Relaxed structures from a DFT study of NO adsorbed on Ru(0001), with a full layer of H in fcc hollows

They can include metastable forms and reference structures, such as a clean host or a free molecule. Learned potentials proposed many of the starting structures, and made any amorphous part.

A slab (H16NORu64), relaxed in rev-vdW-DF2 with the first 32 atoms held:
82
Lattice="10.8452 0 0 -5.4226 9.3922 0 0 0 24.1272" pbc="T T F"
Ru 0 1.565 5.027
Ru 2.711 1.565 5.027
Ru 5.423 1.565 5.027
Ru 8.134 1.565 5.027
Ru -1.356 3.914 5.027
Ru 1.356 3.914 5.027
Ru 4.066 3.914 5.027
Ru 6.779 3.914 5.027
Ru -2.711 6.262 5.027
Ru 0 6.262 5.027
Ru 2.711 6.262 5.027
Ru 5.423 6.262 5.027
Ru -4.066 8.609 5.027
Ru -1.356 8.609 5.027
Ru 1.356 8.609 5.027
Ru 4.066 8.609 5.027
Ru 1.356 0.783 7.164
Ru 4.066 0.783 7.164
Ru 6.779 0.783 7.164
Ru 9.49 0.783 7.164
Ru 0 3.131 7.164
Ru 2.711 3.131 7.164
Ru 5.423 3.131 7.164
Ru 8.134 3.131 7.164
Ru -1.356 5.479 7.164
Ru 1.356 5.479 7.164
Ru 4.066 5.479 7.164
Ru 6.779 5.479 7.164
Ru -2.711 7.827 7.164
Ru 0 7.827 7.164
Ru 2.711 7.827 7.164
Ru 5.423 7.827 7.164
Ru 0.013 1.569 9.275
Ru 2.711 1.564 9.271
Ru 5.422 1.567 9.283
Ru 8.145 1.565 9.281
Ru -1.354 3.914 9.266
Ru 1.358 3.909 9.271
Ru 4.062 3.908 9.283
Ru 6.777 3.908 9.283
Ru -2.706 6.261 9.272
Ru 0.003 6.254 9.276
Ru 2.715 6.25 9.283
Ru 5.421 6.258 9.285
Ru -4.065 8.604 9.267
Ru -1.354 8.61 9.277
Ru 1.361 8.609 9.273
Ru 4.077 8.612 9.284
Ru 4.102 0.751 11.384
Ru 6.792 0.785 11.394
Ru 9.474 0.765 11.389
Ru 5.459 3.128 11.384
Ru 8.151 3.133 11.387
Ru -1.351 5.484 11.388
Ru 1.352 5.523 11.389
Ru 4.088 5.508 11.39
Ru 6.786 5.479 11.386
Ru -2.702 7.821 11.387
Ru 0.009 7.826 11.383
Ru 2.727 7.826 11.391
Ru 5.435 7.833 11.395
Ru 1.372 0.827 11.455
Ru 0.047 3.112 11.454
Ru 2.732 3.132 11.668
H 6.804 2.347 12.439
H 9.474 2.355 12.425
H -2.699 4.697 12.432
H -0.009 4.713 12.435
H 5.454 4.707 12.434
H -4.051 7.042 12.435
H -1.354 7.039 12.432
H 1.362 7.047 12.445
H 4.088 7.053 12.447
H -2.694 9.369 12.439
H 0.015 9.39 12.441
H 2.72 9.39 12.447
H 5.425 9.374 12.429
H 4.107 2.247 12.46
H 2.643 4.772 12.456
N 1.254 2.285 12.888
H 3.239 3.43 13.152
O 1.136 2.222 14.093

A slab (H16NORu64), relaxed in vdW-DF2 with the first 32 atoms held:
82
Lattice="11.1785 0 0 -5.5893 9.6809 0 0 0 24.8688" pbc="T T F"
Ru 0 1.613 5.181
Ru 2.795 1.613 5.181
Ru 5.589 1.613 5.181
Ru 8.384 1.613 5.181
Ru -1.398 4.034 5.181
Ru 1.398 4.034 5.181
Ru 4.191 4.034 5.181
Ru 6.987 4.034 5.181
Ru -2.795 6.455 5.181
Ru 0 6.455 5.181
Ru 2.795 6.455 5.181
Ru 5.589 6.455 5.181
Ru -4.191 8.874 5.181
Ru -1.398 8.874 5.181
Ru 1.398 8.874 5.181
Ru 4.191 8.874 5.181
Ru 1.398 0.807 7.384
Ru 4.191 0.807 7.384
Ru 6.987 0.807 7.384
Ru 9.782 0.807 7.384
Ru 0 3.227 7.384
Ru 2.795 3.227 7.384
Ru 5.589 3.227 7.384
Ru 8.384 3.227 7.384
Ru -1.398 5.647 7.384
Ru 1.398 5.647 7.384
Ru 4.191 5.647 7.384
Ru 6.987 5.647 7.384
Ru -2.795 8.068 7.384
Ru 0 8.068 7.384
Ru 2.795 8.068 7.384
Ru 5.589 8.068 7.384
Ru -1.394 4.034 9.549
Ru 0.019 1.619 9.564
Ru 2.793 1.615 9.552
Ru 5.588 1.616 9.57
Ru 8.395 1.613 9.564
Ru 1.403 4.025 9.553
Ru 4.184 4.025 9.569
Ru 6.985 4.028 9.566
Ru 0.004 6.446 9.561
Ru 2.8 6.441 9.571
Ru 5.589 6.45 9.568
Ru -2.788 6.454 9.553
Ru -4.189 8.87 9.551
Ru -1.396 8.874 9.562
Ru 1.404 8.874 9.557
Ru 4.204 8.877 9.569
Ru 4.226 0.772 11.731
Ru 7.003 0.809 11.745
Ru 9.761 0.788 11.737
Ru 5.631 3.228 11.733
Ru 8.4 3.229 11.735
Ru 6.994 5.648 11.735
Ru -1.392 5.655 11.737
Ru 1.389 5.694 11.737
Ru 4.219 5.678 11.739
Ru -2.784 8.061 11.737
Ru 0.009 8.067 11.733
Ru 2.811 8.068 11.742
Ru 5.601 8.073 11.745
Ru 1.423 0.858 11.815
Ru 0.056 3.213 11.813
Ru 2.829 3.236 12.136
H 9.761 2.429 12.744
H 5.588 9.66 12.746
H 5.608 -0.001 12.767
H 4.255 2.317 12.788
H 7.012 2.415 12.767
H -2.784 4.844 12.757
H -0.021 4.861 12.766
H 2.734 4.94 12.78
H 5.623 4.855 12.763
H -4.178 7.261 12.762
H -1.395 7.26 12.762
H 1.404 7.27 12.773
H 4.209 7.277 12.774
H -2.783 9.648 12.77
H 2.802 9.68 12.778
N 1.267 2.344 13.298
H 3.277 3.502 13.651
O 1.096 2.25 14.503

A slab (H16NORu64), relaxed in RPBE with the first 32 atoms held:
82
Lattice="10.939 0 0 -5.4695 9.4735 0 0 0 24.336" pbc="T T F"
Ru 0 1.579 5.07
Ru 2.735 1.579 5.07
Ru 5.47 1.579 5.07
Ru 8.204 1.579 5.07
Ru -1.368 3.947 5.07
Ru 1.368 3.947 5.07
Ru 4.102 3.947 5.07
Ru 6.837 3.947 5.07
Ru -2.735 6.316 5.07
Ru 0 6.316 5.07
Ru 2.735 6.316 5.07
Ru 5.469 6.316 5.07
Ru -4.102 8.684 5.07
Ru -1.368 8.684 5.07
Ru 1.368 8.684 5.07
Ru 4.102 8.684 5.07
Ru 1.368 0.79 7.226
Ru 4.102 0.79 7.226
Ru 6.837 0.79 7.226
Ru 9.572 0.79 7.226
Ru 0 3.158 7.226
Ru 2.735 3.158 7.226
Ru 5.469 3.158 7.226
Ru 8.204 3.158 7.226
Ru -1.368 5.526 7.226
Ru 1.368 5.526 7.226
Ru 4.102 5.526 7.226
Ru 6.837 5.526 7.226
Ru -2.735 7.895 7.226
Ru 0 7.895 7.226
Ru 2.735 7.895 7.226
Ru 5.47 7.895 7.226
Ru 2.733 1.577 9.346
Ru -1.365 3.948 9.344
Ru 1.369 3.942 9.347
Ru -2.73 6.316 9.348
Ru -4.101 8.68 9.346
Ru 0.014 1.583 9.354
Ru 5.468 1.581 9.362
Ru 8.214 1.579 9.358
Ru 4.096 3.942 9.36
Ru 6.835 3.942 9.361
Ru 0.003 6.308 9.355
Ru 2.739 6.304 9.362
Ru 5.467 6.312 9.363
Ru -1.366 8.685 9.356
Ru 1.373 8.684 9.352
Ru 4.112 8.687 9.363
Ru 4.138 0.758 11.481
Ru 6.85 0.793 11.492
Ru 9.553 0.771 11.485
Ru 5.509 3.155 11.483
Ru 8.219 3.161 11.484
Ru -1.364 5.534 11.486
Ru 6.844 5.527 11.484
Ru 1.363 5.573 11.486
Ru 4.124 5.558 11.488
Ru -2.724 7.887 11.485
Ru 0.008 7.894 11.482
Ru 2.751 7.894 11.49
Ru 5.48 7.9 11.493
Ru 1.383 0.84 11.561
Ru 0.052 3.137 11.56
Ru 2.755 3.16 11.791
H 4.138 2.28 12.544
H 6.862 2.368 12.521
H 9.555 2.379 12.501
H -2.724 4.738 12.511
H 5.501 4.749 12.514
H -0.014 4.754 12.513
H 2.674 4.805 12.54
H -4.087 7.104 12.515
H -1.365 7.101 12.515
H 1.373 7.109 12.526
H 4.122 7.116 12.528
H -2.722 9.447 12.517
H 0.015 9.472 12.522
H 2.742 9.472 12.527
H 5.473 9.454 12.505
N 1.258 2.303 13.014
H 3.261 3.458 13.269
O 1.137 2.236 14.222
